Relaxed point defects in CaSr3Bi12 (Pm)

Each is one defect in a periodic cell, named by the atoms that it adds and removes. Nearby atoms may have rearranged, and its site needn't be the most stable one. Unless it was free, the lattice is the bulk crystal's, which may come from another functional.

One interstitial H atom (Bi24Ca2HSr6), relaxed in r2SCAN+rVV10 with the lattice free:
33
Lattice="10.4279 0.0246 0.1049 2.3884 -8.6909 -6.0848 2.427 8.6279 -5.9759" pbc="T T T"
Bi 7.943 -1.942 -10.663
Bi 4.627 -0.16 -10.57
Bi 8.004 1.786 -10.648
Sr 10.919 -0.197 -10.201
Sr 11.837 -4.277 -7.776
Sr 6.639 0.044 -7.739
Sr 11.867 4.424 -7.701
Bi 7.828 -4.322 -7.537
Bi 7.882 4.314 -7.479
Bi 4.347 -6.089 -7.411
Bi 4.412 -2.56 -7.394
Bi 13.106 0.008 -7.439
Bi 4.364 2.572 -7.36
Bi 4.428 6.107 -7.375
Bi 9.545 -1.788 -7.287
Bi 9.665 1.811 -7.34
H 12.484 -5.585 -5.588
Bi 10.939 -6.154 -4.564
Bi 7.359 -4.359 -4.576
Bi 10.896 -2.549 -4.594
Bi 5.62 -1.852 -4.629
Bi 2.187 -0.039 -4.584
Bi 5.623 1.804 -4.592
Bi 10.915 2.528 -4.579
Bi 10.948 6.053 -4.559
Bi 7.387 4.292 -4.514
Ca 3.443 -4.281 -4.282
Ca 3.404 4.257 -4.233
Sr 8.596 -0.008 -4.147
Sr 4.223 0.053 -1.73
Bi 10.699 0.052 -1.372
Bi 7.14 -1.752 -1.261
Bi 7.177 1.844 -1.245
